Relaxed structures from a DFT study of SiMe4 adsorbed on bare β-Ga2O3(010)

They can include metastable forms and reference structures, such as a clean host or a free molecule. Learned potentials proposed many of the starting structures, and made any amorphous part.

A slab (C4Ga48H12O72Si), relaxed in r2SCAN+rVV10 with the first 40 atoms held:
137
Lattice="11.595 0 0 -2.9132 11.8541 0 0 0 29" pbc="T T F"
O 1.456 0.069 5.014
O 7.253 0.069 5.014
O 1.499 3.641 5.036
O 7.296 3.641 5.036
O 4.134 3.983 5
O 9.931 3.983 5
O -1.263 7.878 5.001
O 4.535 7.878 5.001
O 1.372 8.219 5.035
O 7.17 8.219 5.035
O 1.415 11.791 5.014
O 7.213 11.791 5.014
Ga 1.415 1.8 5.404
Ga 7.213 1.8 5.404
Ga -0.049 4.481 5.366
Ga 5.748 4.481 5.366
Ga 2.92 7.38 5.366
Ga 8.718 7.38 5.366
Ga 1.456 10.06 5.404
Ga 7.253 10.06 5.404
Ga 4.34 0.983 6.488
Ga 10.137 0.983 6.488
Ga 3.006 4.064 6.47
Ga 8.803 4.064 6.47
Ga -0.135 7.796 6.471
Ga 5.663 7.796 6.471
Ga -1.469 10.877 6.488
Ga 4.329 10.877 6.488
O 0.099 5.854 6.574
O 5.896 5.854 6.574
O 2.772 6.006 6.574
O 8.57 6.006 6.574
O 0.068 2.008 6.723
O 5.866 2.008 6.723
O 2.818 2.07 6.684
O 8.616 2.07 6.684
O 0.053 9.79 6.684
O 5.85 9.79 6.684
O 2.803 9.852 6.723
O 8.6 9.852 6.723
O 4.29 0.008 8.09
O 7.291 0.001 8.089
O 10.088 0.011 8.098
O 1.564 3.876 8.125
O 7.356 3.876 8.127
O 4.188 4.071 8.06
O 9.982 4.068 8.053
O -1.312 7.79 8.053
O 4.483 7.788 8.06
O 1.315 7.984 8.126
O 7.107 7.982 8.125
O -1.421 11.847 8.103
Ga 1.327 1.9 8.239
Ga 7.122 1.906 8.245
Ga 0.008 4.913 8.19
Ga 5.806 4.924 8.196
Ga 2.864 6.937 8.196
Ga 8.663 6.944 8.191
Ga 1.545 9.956 8.248
Ga 7.342 9.957 8.244
Ga 3.005 4.026 9.549
Ga 8.8 4.025 9.543
Ga -0.127 7.836 9.543
Ga 5.667 7.838 9.55
Ga 4.318 1.011 9.604
Ga 10.115 1.01 9.622
Ga -1.445 10.846 9.633
Ga 4.351 10.847 9.602
O 0.132 1.877 9.724
O 5.94 1.857 9.74
O 2.765 2.06 9.672
O 8.563 2.051 9.676
O 0.056 5.929 9.694
O 2.847 5.932 9.713
O 5.826 5.929 9.712
O 8.617 5.929 9.696
O 0.108 9.809 9.673
O 5.902 9.801 9.666
O 2.726 10.011 9.743
O 8.533 9.991 9.73
O -1.385 7.899 11.044
O 1.506 3.872 11.119
O 4.261 3.912 11.083
O 7.305 3.862 11.109
O 10.06 3.954 11.053
O 4.412 7.948 11.082
O 1.368 7.999 11.107
O 7.168 7.992 11.116
O 4.221 0.094 11.232
O 10.04 0.053 11.236
O -1.366 11.818 11.233
O 4.454 11.776 11.226
Ga 1.288 1.897 11.298
Ga 7.126 1.866 11.327
Ga 5.787 4.945 11.31
Ga -0.013 4.972 11.302
Ga 2.885 6.92 11.311
Ga 8.685 6.895 11.302
Ga 1.544 9.997 11.337
Ga 7.401 9.967 11.324
Ga 4.373 1.492 12.412
Ga 2.911 4.145 12.394
Ga 8.724 4.128 12.371
Ga -0.056 7.744 12.369
Ga 5.764 7.722 12.392
Ga 4.309 10.383 12.413
Ga 10.151 1.359 12.516
Ga -1.46 10.556 12.571
O 8.632 2.297 12.746
O 0.048 9.574 12.73
O 0.171 1.959 12.778
O 5.995 1.951 12.799
O 2.826 2.317 12.804
O 2.879 5.873 12.787
O 8.668 5.856 12.783
O 0.004 6.013 12.782
O 5.795 5.992 12.785
O 5.855 9.554 12.79
O 2.689 9.918 12.799
O 8.525 9.906 12.784
H 1.434 0.421 13.855
H 7.44 11.53 14.086
H 9.611 1.217 14.786
H -1.593 10.639 14.774
C -1.355 11.71 14.798
C 10.166 0.292 14.985
H 0.537 2.936 15.042
H -0.331 11.832 15.149
H 6.573 11.529 15.58
Si 0.209 0.647 15.87
C 0.516 2.473 16.031
H 1.47 2.671 16.524
H -0.268 2.955 16.621
H 8.708 10.582 17.435
C -2.712 11.655 17.533
H -1.761 11.794 18.052
H 11.01 0.209 18.172

A slab (C4Ga48H12O72Si), relaxed in r2SCAN+rVV10 with the first 40 atoms held:
137
Lattice="11.595 0 0 -2.9132 11.8541 0 0 0 29" pbc="T T F"
O 1.456 0.069 5.014
O 7.253 0.069 5.014
O 1.499 3.641 5.036
O 7.296 3.641 5.036
O 4.134 3.983 5
O 9.931 3.983 5
O -1.263 7.878 5.001
O 4.535 7.878 5.001
O 1.372 8.219 5.035
O 7.17 8.219 5.035
O 1.415 11.791 5.014
O 7.213 11.791 5.014
Ga 1.415 1.8 5.404
Ga 7.213 1.8 5.404
Ga -0.049 4.481 5.366
Ga 5.748 4.481 5.366
Ga 2.92 7.38 5.366
Ga 8.718 7.38 5.366
Ga 1.456 10.06 5.404
Ga 7.253 10.06 5.404
Ga 4.34 0.983 6.488
Ga 10.137 0.983 6.488
Ga 3.006 4.064 6.47
Ga 8.803 4.064 6.47
Ga -0.135 7.796 6.471
Ga 5.663 7.796 6.471
Ga -1.469 10.877 6.488
Ga 4.329 10.877 6.488
O 0.099 5.854 6.574
O 5.896 5.854 6.574
O 2.772 6.006 6.574
O 8.57 6.006 6.574
O 0.068 2.008 6.723
O 5.866 2.008 6.723
O 2.818 2.07 6.684
O 8.616 2.07 6.684
O 0.053 9.79 6.684
O 5.85 9.79 6.684
O 2.803 9.852 6.723
O 8.6 9.852 6.723
O 1.494 0 8.089
O 4.291 0.011 8.098
O 10.087 0.008 8.09
O 1.558 3.876 8.127
O 7.361 3.876 8.126
O 4.185 4.068 8.053
O 9.985 4.071 8.06
O -1.315 7.788 8.06
O 4.485 7.79 8.053
O 1.309 7.982 8.125
O 7.112 7.984 8.127
O 4.376 11.847 8.103
Ga 1.325 1.905 8.245
Ga 7.124 1.9 8.24
Ga 0.008 4.923 8.196
Ga 5.805 4.914 8.19
Ga 2.865 6.945 8.191
Ga 8.661 6.937 8.196
Ga 1.544 9.958 8.243
Ga 7.343 9.956 8.248
Ga 3.002 4.025 9.543
Ga 8.802 4.025 9.549
Ga -0.131 7.837 9.55
Ga 5.669 7.836 9.543
Ga 4.316 1.01 9.623
Ga 10.115 1.011 9.604
Ga -1.447 10.847 9.602
Ga 4.352 10.847 9.633
O 0.142 1.856 9.74
O 5.929 1.876 9.726
O 2.765 2.051 9.676
O 8.562 2.06 9.672
O 0.027 5.928 9.712
O 2.819 5.929 9.695
O 5.852 5.929 9.694
O 8.643 5.931 9.713
O 0.105 9.801 9.666
O 5.905 9.81 9.674
O 2.735 9.99 9.729
O 8.523 10.01 9.744
O 4.411 7.899 11.045
O 1.506 3.862 11.108
O 7.301 3.871 11.12
O 10.057 3.911 11.084
O 4.261 3.955 11.052
O -1.387 7.947 11.082
O 1.368 7.99 11.115
O 7.164 7.999 11.108
O 4.241 0.052 11.234
O 10.016 0.093 11.232
O -1.345 11.775 11.227
O 4.43 11.817 11.235
Ga 1.326 1.866 11.328
Ga 7.082 1.897 11.302
Ga -0.012 4.944 11.31
Ga 5.783 4.972 11.302
Ga 2.887 6.894 11.302
Ga 8.681 6.919 11.311
Ga 1.6 9.966 11.32
Ga 7.34 9.996 11.336
Ga 10.167 1.491 12.412
Ga 2.925 4.128 12.37
Ga 8.706 4.144 12.394
Ga -0.035 7.72 12.392
Ga 5.74 7.743 12.37
Ga -1.491 10.381 12.413
Ga 4.349 1.352 12.521
Ga 4.334 10.551 12.568
O 2.832 2.296 12.743
O 5.844 9.573 12.732
O 0.195 1.95 12.799
O 5.963 1.958 12.782
O 8.621 2.315 12.805
O 2.869 5.855 12.783
O 8.675 5.873 12.787
O -0.005 5.991 12.785
O 5.8 6.013 12.783
O 0.055 9.552 12.79
O 2.724 9.903 12.781
O 8.484 9.917 12.799
H 7.226 0.414 13.872
H 1.634 11.51 14.04
H 3.779 1.182 14.759
H 4.209 10.623 14.775
C 4.421 11.698 14.814
C 4.336 0.255 14.946
H 6.285 2.906 15.094
H 5.436 11.836 15.187
H 0.735 11.474 15.512
Si 5.954 0.6 15.87
C 6.238 2.426 16.073
H 7.175 2.625 16.599
H 5.432 2.889 16.647
H 2.835 10.499 17.384
C 2.999 11.571 17.514
H 5.105 0.103 18.141
H 3.934 11.705 18.06

A slab (C4Ga48H12O72Si), relaxed in r2SCAN+rVV10 with the first 40 atoms held:
137
Lattice="11.595 0 0 -2.9132 11.8541 0 0 0 29" pbc="T T F"
O 1.456 0.069 5.014
O 7.253 0.069 5.014
O 1.499 3.641 5.036
O 7.296 3.641 5.036
O 4.134 3.983 5
O 9.931 3.983 5
O -1.263 7.878 5.001
O 4.535 7.878 5.001
O 1.372 8.219 5.035
O 7.17 8.219 5.035
O 1.415 11.791 5.014
O 7.213 11.791 5.014
Ga 1.415 1.8 5.404
Ga 7.213 1.8 5.404
Ga -0.049 4.481 5.366
Ga 5.748 4.481 5.366
Ga 2.92 7.38 5.366
Ga 8.718 7.38 5.366
Ga 1.456 10.06 5.404
Ga 7.253 10.06 5.404
Ga 4.34 0.983 6.488
Ga 10.137 0.983 6.488
Ga 3.006 4.064 6.47
Ga 8.803 4.064 6.47
Ga -0.135 7.796 6.471
Ga 5.663 7.796 6.471
Ga -1.469 10.877 6.488
Ga 4.329 10.877 6.488
O 0.099 5.854 6.574
O 5.896 5.854 6.574
O 2.772 6.006 6.574
O 8.57 6.006 6.574
O 0.068 2.008 6.723
O 5.866 2.008 6.723
O 2.818 2.07 6.684
O 8.616 2.07 6.684
O 0.053 9.79 6.684
O 5.85 9.79 6.684
O 2.803 9.852 6.723
O 8.6 9.852 6.723
O 4.289 0.008 8.09
O 7.291 0.001 8.089
O 10.088 0.011 8.098
O 1.564 3.876 8.125
O 7.356 3.876 8.127
O 4.188 4.071 8.06
O 9.982 4.069 8.053
O -1.312 7.79 8.053
O 4.482 7.788 8.06
O 1.315 7.984 8.126
O 7.107 7.982 8.125
O -1.421 11.847 8.103
Ga 1.327 1.9 8.239
Ga 7.122 1.906 8.245
Ga 0.008 4.913 8.19
Ga 5.806 4.924 8.196
Ga 2.864 6.937 8.196
Ga 8.663 6.944 8.191
Ga 1.545 9.956 8.248
Ga 7.342 9.957 8.243
Ga 3.005 4.026 9.549
Ga 8.8 4.025 9.543
Ga -0.127 7.836 9.543
Ga 5.666 7.838 9.55
Ga 4.318 1.011 9.604
Ga 10.114 1.01 9.623
Ga -1.445 10.847 9.633
Ga 4.351 10.847 9.602
O 0.131 1.877 9.724
O 5.94 1.857 9.74
O 2.765 2.06 9.672
O 8.563 2.052 9.676
O 0.055 5.929 9.694
O 2.846 5.932 9.713
O 5.825 5.929 9.712
O 8.617 5.929 9.696
O 0.108 9.809 9.673
O 5.902 9.801 9.666
O 2.726 10.011 9.743
O 8.533 9.991 9.73
O -1.385 7.899 11.044
O 1.506 3.872 11.119
O 4.261 3.911 11.083
O 7.305 3.862 11.108
O 10.06 3.954 11.053
O 4.412 7.948 11.082
O 1.368 8 11.107
O 7.167 7.991 11.116
O 4.22 0.094 11.232
O 10.039 0.053 11.235
O -1.366 11.818 11.233
O 4.454 11.776 11.226
Ga 1.287 1.897 11.299
Ga 7.125 1.867 11.327
Ga 5.786 4.945 11.31
Ga -0.014 4.972 11.302
Ga 2.884 6.92 11.311
Ga 8.685 6.895 11.302
Ga 1.544 9.997 11.336
Ga 7.4 9.967 11.323
Ga 4.372 1.492 12.412
Ga 2.91 4.145 12.394
Ga 8.723 4.128 12.371
Ga -0.057 7.744 12.369
Ga 5.764 7.721 12.392
Ga 4.308 10.383 12.413
Ga 10.149 1.357 12.517
Ga -1.461 10.555 12.571
O 8.631 2.297 12.745
O 0.048 9.574 12.73
O 0.169 1.96 12.779
O 5.994 1.951 12.799
O 2.825 2.316 12.805
O 2.878 5.873 12.787
O 8.667 5.856 12.783
O 0.004 6.013 12.782
O 5.794 5.992 12.785
O 5.855 9.553 12.79
O 2.688 9.918 12.799
O 8.524 9.905 12.783
H 1.431 0.42 13.858
H 7.437 11.528 14.075
H 9.602 1.211 14.78
H -1.596 10.636 14.774
C -1.362 11.707 14.8
C 10.158 0.285 14.976
H 0.528 2.93 15.05
H -0.339 11.832 15.156
H 6.564 11.518 15.564
Si 0.197 0.639 15.869
C 0.501 2.465 16.037
H 1.451 2.663 16.538
H -0.287 2.945 16.623
H 8.691 10.567 17.424
C -2.731 11.64 17.529
H -1.783 11.778 18.053
H 10.986 0.19 18.165

A slab (C4Ga48H12O72Si), relaxed in r2SCAN+rVV10 with the first 40 atoms held:
137
Lattice="11.595 0 0 -2.9132 11.8541 0 0 0 29" pbc="T T F"
O 1.456 0.069 5.014
O 7.253 0.069 5.014
O 1.499 3.641 5.036
O 7.296 3.641 5.036
O 4.134 3.983 5
O 9.931 3.983 5
O -1.263 7.878 5.001
O 4.535 7.878 5.001
O 1.372 8.219 5.035
O 7.17 8.219 5.035
O 1.415 11.791 5.014
O 7.213 11.791 5.014
Ga 1.415 1.8 5.404
Ga 7.213 1.8 5.404
Ga -0.049 4.481 5.366
Ga 5.748 4.481 5.366
Ga 2.92 7.38 5.366
Ga 8.718 7.38 5.366
Ga 1.456 10.06 5.404
Ga 7.253 10.06 5.404
Ga 4.34 0.983 6.488
Ga 10.137 0.983 6.488
Ga 3.006 4.064 6.47
Ga 8.803 4.064 6.47
Ga -0.135 7.796 6.471
Ga 5.663 7.796 6.471
Ga -1.469 10.877 6.488
Ga 4.329 10.877 6.488
O 0.099 5.854 6.574
O 5.896 5.854 6.574
O 2.772 6.006 6.574
O 8.57 6.006 6.574
O 0.068 2.008 6.723
O 5.866 2.008 6.723
O 2.818 2.07 6.684
O 8.616 2.07 6.684
O 0.053 9.79 6.684
O 5.85 9.79 6.684
O 2.803 9.852 6.723
O 8.6 9.852 6.723
O 4.29 0.011 8.09
O 7.29 0.005 8.087
O 10.086 0.005 8.087
O 1.567 3.876 8.122
O 7.357 3.876 8.13
O 4.191 4.072 8.058
O 9.983 4.065 8.058
O -1.311 7.787 8.052
O 4.485 7.787 8.059
O 1.314 7.983 8.124
O 7.113 7.981 8.13
O -1.423 11.843 8.111
Ga 1.329 1.896 8.237
Ga 7.12 1.908 8.243
Ga 0.009 4.91 8.188
Ga 5.808 4.927 8.197
Ga 2.866 6.94 8.194
Ga 8.666 6.938 8.194
Ga 1.542 9.957 8.248
Ga 7.345 9.953 8.25
Ga 3.006 4.032 9.544
Ga -0.125 7.833 9.54
Ga 4.321 1.012 9.604
Ga 10.12 1.004 9.6
Ga 8.803 4.02 9.55
Ga 5.668 7.848 9.551
Ga 4.349 10.847 9.597
O 0.132 1.884 9.724
O 5.94 1.864 9.739
O 2.767 2.064 9.673
O 8.567 2.052 9.679
O 0.05 5.921 9.694
O 2.847 5.936 9.712
O 5.832 5.937 9.711
O 8.621 5.92 9.701
O 0.109 9.81 9.67
O 5.898 9.805 9.656
O 2.722 10.014 9.745
O 8.525 10.009 9.744
Ga -1.444 10.846 9.653
O -1.388 7.892 11.026
O 1.508 3.878 11.115
O 4.266 3.92 11.076
O 7.309 3.862 11.114
O 10.064 3.925 11.082
O 1.365 7.999 11.103
O 4.412 7.953 11.083
O 7.172 8.007 11.119
O 4.226 0.102 11.235
O 10.044 0.086 11.231
O -1.358 11.829 11.243
O 4.454 11.782 11.219
Ga 1.318 1.897 11.289
Ga 7.126 1.865 11.32
Ga -0.015 4.973 11.306
Ga 5.79 4.954 11.307
Ga 2.883 6.928 11.31
Ga 8.68 6.904 11.299
Ga 1.531 9.997 11.338
Ga 7.421 9.991 11.359
Ga 4.388 1.497 12.413
Ga 10.181 1.483 12.406
Ga 8.708 4.141 12.392
Ga 2.916 4.158 12.383
Ga 5.769 7.733 12.39
Ga -0.073 7.753 12.36
Ga 4.306 10.391 12.408
O 0.036 9.578 12.7
Ga -1.457 10.63 12.652
O 0.208 1.961 12.794
O 6.008 1.96 12.799
O 2.84 2.329 12.789
O 8.638 2.307 12.78
O 2.881 5.882 12.787
O 8.666 5.869 12.785
O 0 6.022 12.778
O 5.798 6 12.781
O 5.857 9.568 12.778
O 2.682 9.938 12.801
O 8.543 9.922 12.807
H 1.602 0.629 13.882
H -0.132 11.167 14.496
C -1.046 11.746 14.658
H -1.888 11.116 14.96
H 4.042 2.504 15.137
H 0.957 2.914 15.179
H 4.711 0.943 15.632
C 3.995 1.726 15.901
Si 2.267 1.056 16.13
C 0.996 2.413 16.149
H -0.003 2.02 16.355
H 4.351 2.175 16.832
H 1.224 3.158 16.915
H 0.008 11.046 17.634
C 2.197 0.009 17.674
H -1.707 11.425 17.816
H 2.425 0.609 18.557
